Relaxed structures from a DFT study of GaCl3 adsorbed on bare anatase TiO2(101)

They can include metastable forms and reference structures, such as a clean host or a free molecule. Learned potentials proposed many of the starting structures, and made any amorphous part.

A slab (Cl3GaO96Ti48), relaxed in r2SCAN+rVV10 with the first 36 atoms held:
148
Lattice="11.3252 0 0 0 10.2475 0 0 0 34" pbc="T T F"
O 3.773 1.525 5
O 7.548 1.525 5
O 11.323 1.525 5
O 1.885 6.649 5
O 5.661 6.649 5
O 9.436 6.649 5
O 1.886 3.627 5.66
O 5.661 3.627 5.66
O 9.436 3.627 5.66
O 3.773 8.751 5.66
O 7.548 8.751 5.66
O 11.323 8.751 5.66
Ti 3.774 3.12 5.878
Ti 7.549 3.12 5.878
Ti 11.324 3.12 5.878
Ti 1.886 8.243 5.878
Ti 5.661 8.243 5.878
Ti 9.436 8.243 5.878
Ti 3.773 0.345 6.408
Ti 7.548 0.345 6.408
Ti 11.323 0.345 6.408
O 3.773 5.083 6.402
O 7.548 5.083 6.402
O 11.323 5.083 6.402
Ti 1.885 5.469 6.408
Ti 5.66 5.469 6.408
Ti 9.435 5.469 6.408
O 1.886 10.207 6.402
O 5.661 10.207 6.402
O 9.436 10.207 6.402
O 3.773 2.171 7.378
O 7.549 2.171 7.378
O 11.324 2.171 7.378
O 1.886 7.295 7.378
O 5.661 7.295 7.378
O 9.436 7.295 7.378
O 1.886 5.046 8.447
O 5.662 5.045 8.449
O 9.435 5.045 8.449
O 3.773 10.158 8.461
O 7.548 10.161 8.455
O 11.324 10.158 8.461
Ti 3.778 1.656 9.32
Ti 7.549 1.668 9.322
Ti 11.319 1.656 9.32
Ti 1.886 6.807 9.308
Ti 5.661 6.798 9.319
Ti 9.436 6.798 9.319
O 1.886 2.064 9.369
O 5.661 2.066 9.371
O 9.436 2.066 9.371
O 0 7.198 9.371
O 3.772 7.198 9.371
O 7.548 7.199 9.371
O 3.774 3.565 9.928
O 7.549 3.565 9.936
O 11.323 3.565 9.928
Ti 1.886 3.936 9.972
Ti 5.659 3.949 9.987
Ti 9.438 3.949 9.987
O 1.886 8.687 9.961
O 5.66 8.689 9.959
O 9.437 8.689 9.959
Ti 3.775 9.073 10.021
Ti 7.548 9.078 10.002
Ti 11.322 9.073 10.022
O 7.549 0.612 10.846
O 1.886 5.739 10.838
O 5.656 5.739 10.84
O 9.441 5.739 10.84
O 3.775 0.608 10.851
O 11.323 0.608 10.852
O 1.886 3.534 11.935
O 5.656 3.539 11.949
O 9.442 3.539 11.949
O 0.001 8.649 11.996
O 3.771 8.649 11.996
O 7.549 8.66 11.975
Ti 3.784 0.175 12.825
Ti 7.549 0.196 12.822
Ti 11.314 0.175 12.825
Ti 5.661 5.331 12.801
Ti 9.436 5.331 12.801
Ti 1.886 5.361 12.75
O 7.549 5.726 12.848
O 1.886 0.576 12.858
O 5.661 0.578 12.864
O 9.437 0.578 12.864
O 0.001 5.72 12.869
O 3.771 5.719 12.869
O 3.773 2.077 13.426
O 7.549 2.08 13.421
O 11.324 2.077 13.426
Ti 1.886 2.449 13.433
Ti 5.66 2.481 13.475
Ti 9.438 2.481 13.475
O 1.886 7.191 13.487
O 5.66 7.2 13.463
O 9.437 7.2 13.463
Ti 7.549 7.605 13.506
Ti 3.779 7.596 13.568
Ti 11.318 7.596 13.568
O 1.886 4.231 14.301
O 5.674 4.238 14.327
O 9.423 4.238 14.328
O 0 9.373 14.378
O 3.772 9.373 14.378
O 7.549 9.373 14.365
O 1.886 2.006 15.426
O 5.661 2 15.422
O 9.436 2.001 15.422
O 7.549 7.138 15.447
O 3.8 7.139 15.509
O 11.297 7.139 15.509
Ti 1.886 3.947 16.195
O 3.778 4.254 16.31
O 11.32 4.254 16.31
Ti 5.66 3.849 16.366
Ti 9.437 3.849 16.366
O 7.549 4.236 16.354
Ti 3.784 8.951 16.428
Ti 7.549 8.969 16.415
Ti 11.314 8.951 16.428
O 1.886 9.405 16.409
O 5.655 9.357 16.423
O 9.442 9.357 16.423
Ti 1.886 1.059 16.915
Ti 5.657 1.078 16.938
Ti 9.44 1.078 16.938
Ti 7.549 6.186 16.946
O 1.886 5.694 17.036
Ti 3.793 6.175 17.074
Ti 11.304 6.175 17.074
O 0.008 0.592 17.164
O 3.764 0.591 17.165
O 7.549 0.572 17.151
O 5.677 5.68 17.153
O 9.42 5.68 17.153
O 5.651 2.687 17.786
O 9.446 2.687 17.786
O 1.886 2.776 17.8
O 7.549 7.793 17.815
O 0.012 7.822 17.858
O 3.76 7.822 17.858
Ga 1.886 3.654 19.449
Cl 0.118 4.989 19.486
Cl 3.654 4.989 19.486
Cl 1.887 2.151 20.949

A slab (Cl3GaO96Ti48), relaxed in r2SCAN+rVV10 with the first 36 atoms held:
148
Lattice="11.3252 0 0 0 10.2475 0 0 0 34" pbc="T T F"
O 3.773 1.525 5
O 7.548 1.525 5
O 11.323 1.525 5
O 1.885 6.649 5
O 5.661 6.649 5
O 9.436 6.649 5
O 1.886 3.627 5.66
O 5.661 3.627 5.66
O 9.436 3.627 5.66
O 3.773 8.751 5.66
O 7.548 8.751 5.66
O 11.323 8.751 5.66
Ti 3.774 3.12 5.878
Ti 7.549 3.12 5.878
Ti 11.324 3.12 5.878
Ti 1.886 8.243 5.878
Ti 5.661 8.243 5.878
Ti 9.436 8.243 5.878
Ti 3.773 0.345 6.408
Ti 7.548 0.345 6.408
Ti 11.323 0.345 6.408
O 3.773 5.083 6.402
O 7.548 5.083 6.402
O 11.323 5.083 6.402
Ti 1.885 5.469 6.408
Ti 5.66 5.469 6.408
Ti 9.435 5.469 6.408
O 1.886 10.207 6.402
O 5.661 10.207 6.402
O 9.436 10.207 6.402
O 3.773 2.171 7.378
O 7.549 2.171 7.378
O 11.324 2.171 7.378
O 1.886 7.295 7.378
O 5.661 7.295 7.378
O 9.436 7.295 7.378
O -0.001 10.168 8.449
O 3.772 10.168 8.449
O 7.549 10.17 8.447
O 1.886 5.038 8.455
O 5.661 5.035 8.46
O 9.436 5.034 8.46
Ti -0.001 1.674 9.319
Ti 3.773 1.674 9.319
Ti 7.549 1.683 9.307
Ti 1.886 6.791 9.322
Ti 5.656 6.781 9.32
Ti 9.441 6.78 9.32
O 1.886 2.075 9.372
O 5.662 2.075 9.371
O 9.434 2.075 9.372
O 3.774 7.19 9.371
O 7.549 7.188 9.368
O 11.323 7.19 9.371
O 1.886 8.689 9.935
O 5.661 8.688 9.928
O 9.436 8.689 9.928
O 3.774 3.565 9.958
O 7.549 3.564 9.96
O 11.323 3.566 9.958
Ti 5.659 3.949 10.021
Ti 9.437 3.949 10.021
Ti 1.886 3.954 10.002
Ti 3.776 9.073 9.986
Ti 7.549 9.059 9.972
Ti 11.322 9.073 9.987
O 3.779 0.615 10.84
O 7.549 0.616 10.838
O 11.318 0.615 10.84
O 1.886 5.736 10.846
O 5.66 5.732 10.851
O 9.437 5.732 10.851
O 3.778 8.663 11.948
O 7.548 8.658 11.935
O 11.318 8.663 11.948
O 1.886 3.537 11.974
O 5.663 3.525 11.995
O 9.433 3.525 11.996
Ti 7.547 0.237 12.749
Ti 3.772 0.208 12.8
Ti 11.323 0.208 12.801
O 1.886 0.603 12.847
Ti 1.886 5.32 12.822
Ti 5.651 5.299 12.824
Ti 9.446 5.3 12.824
O 5.663 0.596 12.868
O 9.433 0.596 12.869
O 3.774 5.702 12.863
O 7.548 5.7 12.857
O 11.323 5.703 12.863
O 1.886 7.204 13.421
O 5.661 7.201 13.426
O 9.436 7.201 13.426
Ti 7.549 7.573 13.434
O 3.774 2.077 13.462
O 7.548 2.068 13.487
O 11.322 2.077 13.462
Ti 1.886 2.482 13.506
Ti 3.776 7.605 13.475
Ti 11.323 7.605 13.475
Ti 5.656 2.472 13.566
Ti 9.441 2.473 13.567
O 0.011 9.363 14.327
O 3.76 9.363 14.327
O 7.548 9.355 14.3
O 1.885 4.25 14.364
O 5.662 4.25 14.378
O 9.434 4.25 14.377
O 1.885 2.015 15.446
O 3.773 7.125 15.422
O 7.548 7.131 15.426
O 11.323 7.125 15.422
O 5.633 2.017 15.507
O 9.463 2.017 15.508
Ti 7.549 9.073 16.195
O 5.657 9.379 16.309
O 9.44 9.378 16.309
Ti 1.886 3.847 16.415
Ti 5.651 3.829 16.427
Ti 9.446 3.829 16.427
O 3.779 4.235 16.422
O 11.317 4.235 16.422
O 7.548 4.283 16.408
Ti 3.775 8.974 16.365
Ti 11.323 8.974 16.366
O 1.885 9.361 16.353
Ti 1.885 1.063 16.945
Ti 3.777 6.204 16.938
Ti 7.548 6.184 16.915
Ti 11.32 6.203 16.938
O 7.548 0.573 17.034
Ti 5.641 1.052 17.072
Ti 9.455 1.053 17.072
O 0.014 0.558 17.152
O 3.757 0.558 17.152
O 1.885 5.697 17.151
O 5.67 5.717 17.165
O 9.426 5.716 17.164
O 1.885 2.671 17.814
O 3.783 7.812 17.786
O 11.313 7.812 17.786
O 7.548 7.902 17.801
O 5.674 2.7 17.856
O 9.422 2.7 17.857
Ga 7.548 8.782 19.448
Cl 5.781 10.118 19.485
Cl 9.316 10.119 19.483
Cl 7.549 7.287 20.955

A slab (Cl3GaO96Ti48), relaxed in r2SCAN+rVV10 with the first 36 atoms held:
148
Lattice="11.3252 0 0 0 10.2475 0 0 0 34" pbc="T T F"
O 3.773 1.525 5
O 7.548 1.525 5
O 11.323 1.525 5
O 1.885 6.649 5
O 5.661 6.649 5
O 9.436 6.649 5
O 1.886 3.627 5.66
O 5.661 3.627 5.66
O 9.436 3.627 5.66
O 3.773 8.751 5.66
O 7.548 8.751 5.66
O 11.323 8.751 5.66
Ti 3.774 3.12 5.878
Ti 7.549 3.12 5.878
Ti 11.324 3.12 5.878
Ti 1.886 8.243 5.878
Ti 5.661 8.243 5.878
Ti 9.436 8.243 5.878
Ti 3.773 0.345 6.408
Ti 7.548 0.345 6.408
Ti 11.323 0.345 6.408
O 3.773 5.083 6.402
O 7.548 5.083 6.402
O 11.323 5.083 6.402
Ti 1.885 5.469 6.408
Ti 5.66 5.469 6.408
Ti 9.435 5.469 6.408
O 1.886 10.207 6.402
O 5.661 10.207 6.402
O 9.436 10.207 6.402
O 3.773 2.171 7.378
O 7.549 2.171 7.378
O 11.324 2.171 7.378
O 1.886 7.295 7.378
O 5.661 7.295 7.378
O 9.436 7.295 7.378
O 3.773 10.169 8.446
O 7.549 10.167 8.448
O 11.322 10.167 8.448
O 1.886 5.033 8.46
O 5.66 5.033 8.46
O 9.435 5.037 8.454
Ti 3.773 1.681 9.307
Ti 7.548 1.673 9.318
Ti 11.323 1.673 9.318
Ti 1.881 6.778 9.32
Ti 5.665 6.78 9.32
Ti 9.436 6.79 9.322
O 1.887 2.073 9.371
O 5.659 2.073 9.371
O 9.435 2.074 9.371
O 3.773 7.186 9.368
O 7.548 7.188 9.371
O 11.323 7.188 9.371
O 1.885 8.688 9.927
O 5.66 8.687 9.927
O 9.435 8.688 9.935
O 3.773 3.563 9.96
O 7.547 3.564 9.958
O 11.324 3.564 9.958
Ti 1.884 3.947 10.021
Ti 5.662 3.948 10.019
Ti 9.435 3.952 10.002
Ti 0 9.072 9.986
Ti 3.772 9.058 9.972
Ti 7.546 9.072 9.986
O 0.003 0.613 10.839
O 3.773 0.614 10.838
O 7.542 0.613 10.839
O 9.435 5.734 10.846
O 1.884 5.73 10.851
O 5.661 5.73 10.851
O 0.003 8.66 11.947
O 3.772 8.655 11.934
O 7.542 8.66 11.947
O 1.887 3.522 11.995
O 5.658 3.522 11.995
O 9.436 3.534 11.973
Ti 3.772 0.234 12.749
Ti 7.548 0.205 12.8
Ti 11.322 0.204 12.8
O 9.435 0.599 12.847
Ti 1.875 5.295 12.824
Ti 5.67 5.297 12.824
Ti 9.435 5.316 12.822
O 1.888 0.593 12.868
O 5.657 0.593 12.868
O 3.772 5.696 12.857
O 7.547 5.698 12.863
O 11.323 5.699 12.863
O 1.885 7.198 13.424
O 5.66 7.197 13.424
O 9.435 7.201 13.419
Ti 3.772 7.57 13.433
O 3.772 2.065 13.486
O 7.547 2.074 13.461
O 11.324 2.074 13.463
Ti 9.435 2.479 13.505
Ti -0.001 7.602 13.474
Ti 7.546 7.602 13.474
Ti 1.88 2.469 13.567
Ti 5.664 2.47 13.563
O 3.773 9.351 14.3
O 7.561 9.359 14.326
O 11.31 9.359 14.327
O 1.887 4.246 14.378
O 5.658 4.246 14.377
O 9.435 4.246 14.364
O 9.435 2.01 15.445
O 3.772 7.126 15.424
O 7.548 7.12 15.42
O 11.323 7.12 15.42
O 1.859 2.011 15.508
O 5.687 2.011 15.506
Ti 3.775 9.067 16.194
O 1.881 9.373 16.309
O 5.665 9.372 16.308
Ti 1.875 3.822 16.428
Ti 5.67 3.824 16.425
Ti 9.435 3.841 16.414
O 0.003 4.228 16.422
O 7.542 4.229 16.421
O 3.772 4.277 16.408
Ti 0 8.968 16.366
Ti 7.548 8.969 16.364
O 9.436 9.355 16.352
Ti 9.436 1.057 16.945
Ti 0.001 6.198 16.937
Ti 3.772 6.178 16.913
Ti 7.544 6.198 16.936
O 3.774 0.566 17.034
Ti 1.866 1.045 17.072
Ti 5.68 1.049 17.071
O 9.435 5.691 17.15
O 7.564 0.553 17.15
O 11.308 0.552 17.152
O 1.894 5.711 17.163
O 5.65 5.711 17.162
O 9.435 2.665 17.814
O 0.008 7.806 17.785
O 7.538 7.806 17.784
O 3.776 7.895 17.799
O 1.898 2.693 17.857
O 5.647 2.695 17.855
Ga 3.783 8.774 19.447
Cl 2.013 10.104 19.487
Cl 5.547 10.113 19.481
Cl 3.799 7.273 20.949

A slab (Cl3GaO96Ti48), relaxed in r2SCAN+rVV10 with the first 36 atoms held:
148
Lattice="11.3252 0 0 0 10.2475 0 0 0 34" pbc="T T F"
O 3.773 1.525 5
O 7.548 1.525 5
O 11.323 1.525 5
O 1.885 6.649 5
O 5.661 6.649 5
O 9.436 6.649 5
O 1.886 3.627 5.66
O 5.661 3.627 5.66
O 9.436 3.627 5.66
O 3.773 8.751 5.66
O 7.548 8.751 5.66
O 11.323 8.751 5.66
Ti 3.774 3.12 5.878
Ti 7.549 3.12 5.878
Ti 11.324 3.12 5.878
Ti 1.886 8.243 5.878
Ti 5.661 8.243 5.878
Ti 9.436 8.243 5.878
Ti 3.773 0.345 6.408
Ti 7.548 0.345 6.408
Ti 11.323 0.345 6.408
O 3.773 5.083 6.402
O 7.548 5.083 6.402
O 11.323 5.083 6.402
Ti 1.885 5.469 6.408
Ti 5.66 5.469 6.408
Ti 9.435 5.469 6.408
O 1.886 10.207 6.402
O 5.661 10.207 6.402
O 9.436 10.207 6.402
O 3.773 2.171 7.378
O 7.549 2.171 7.378
O 11.324 2.171 7.378
O 1.886 7.295 7.378
O 5.661 7.295 7.378
O 9.436 7.295 7.378
O 11.322 10.167 8.445
O 1.887 5.042 8.451
O 5.662 5.036 8.469
O 9.432 5.04 8.453
O 3.772 10.166 8.458
O 7.545 10.169 8.451
Ti 3.778 1.662 9.317
Ti 7.547 1.674 9.319
Ti 11.319 1.676 9.317
Ti 1.885 6.804 9.312
Ti 5.657 6.771 9.313
Ti 9.43 6.796 9.321
O 1.886 2.073 9.369
O 5.66 2.073 9.376
O 9.434 2.076 9.37
O 3.772 7.191 9.376
O 7.542 7.191 9.374
O 11.322 7.194 9.367
O 3.774 3.566 9.95
O 1.885 8.69 9.938
O 5.657 8.69 9.936
O 9.431 8.691 9.936
O 7.546 3.565 9.959
O 11.323 3.566 9.951
Ti 1.89 3.943 9.985
Ti 5.658 3.935 10.048
Ti 9.433 3.956 9.999
Ti 3.779 9.069 10.013
Ti 7.537 9.073 9.99
Ti 11.319 9.075 9.982
O 7.54 0.619 10.843
O 11.32 0.613 10.833
O 1.882 5.74 10.843
O 9.432 5.741 10.843
O 3.785 0.619 10.85
O 5.648 5.734 10.858
O 7.534 8.67 11.949
O 11.322 8.665 11.949
O 1.907 3.538 11.956
O 5.655 3.527 12.018
O 9.425 3.548 11.97
O 3.771 8.663 11.971
Ti 3.783 0.197 12.806
Ti 7.55 0.212 12.799
Ti 11.313 0.208 12.796
O 1.888 0.599 12.846
Ti 5.65 5.291 12.796
Ti 9.424 5.33 12.815
Ti 1.88 5.355 12.77
O 5.661 0.6 12.899
O 9.432 0.595 12.856
O 3.766 5.704 12.883
O 7.535 5.707 12.859
O 11.317 5.713 12.859
O 11.318 2.091 13.39
O 1.878 7.204 13.438
O 5.652 7.209 13.429
O 9.427 7.213 13.406
O 3.772 2.07 13.52
O 7.555 2.078 13.469
Ti 1.884 2.462 13.461
Ti 9.435 2.493 13.499
Ti 3.781 7.594 13.531
Ti 7.528 7.6 13.47
Ti 11.31 7.613 13.476
Ti 5.666 2.439 13.651
O 1.855 4.247 14.333
O 3.768 9.375 14.34
O 7.557 9.363 14.331
O 11.321 9.375 14.332
O 5.659 4.267 14.391
O 9.412 4.258 14.364
O 1.762 2.022 15.427
O 9.506 2.024 15.438
O 7.553 7.133 15.409
O 11.276 7.142 15.424
O 3.782 7.158 15.465
O 5.74 2.065 15.564
Ti 1.892 3.949 16.249
Ti 5.631 3.85 16.321
O 3.753 4.323 16.287
Ti 7.572 8.995 16.34
O 1.873 9.399 16.325
Ti 9.414 3.838 16.412
O 11.32 4.213 16.433
Ti 3.772 8.983 16.357
Ti 11.321 8.956 16.383
O 5.66 9.425 16.367
O 9.461 9.355 16.37
O 7.516 4.195 16.476
Ti 1.864 1.044 16.891
Ti 9.457 1.072 16.937
Ti 7.528 6.215 16.93
Ti 11.291 6.193 16.926
O 7.6 0.604 17.025
O 1.853 5.725 17.041
O 3.729 0.575 17.101
O 5.664 5.731 17.102
O 9.417 5.686 17.143
Ti 3.788 6.23 17.051
O 0.021 0.561 17.204
Ti 5.665 0.933 17.237
O 2.166 2.733 17.785
O 9.428 2.664 17.816
O 0.017 7.794 17.794
O 7.551 7.828 17.762
O 3.753 7.881 17.808
O 5.211 2.771 17.89
Ga 3.664 3.017 18.918
Cl 5.868 0.219 19.349
Cl 3.693 5.171 19.443
Cl 3.218 1.859 20.638
